Relaxed crystal structures

Cd2Si2SbP3 (C2), relaxed in r2SCAN:
{"group": "C2", "cell": {"a": 12.174, "b": 5.81, "c": 5.923, "beta": 117.38}, "sites": [["Cd", "4c", 0.1347, 0, 0.8653], ["Si", "4c", 0.1317, 0.4626, 0.3973], ["Sb", "2a", 0, 0.695, 0], ["P", "2b", 0, 0.2669, 0.5], ["P", "4c", 0.2495, 0.2214, 0.2976]]}
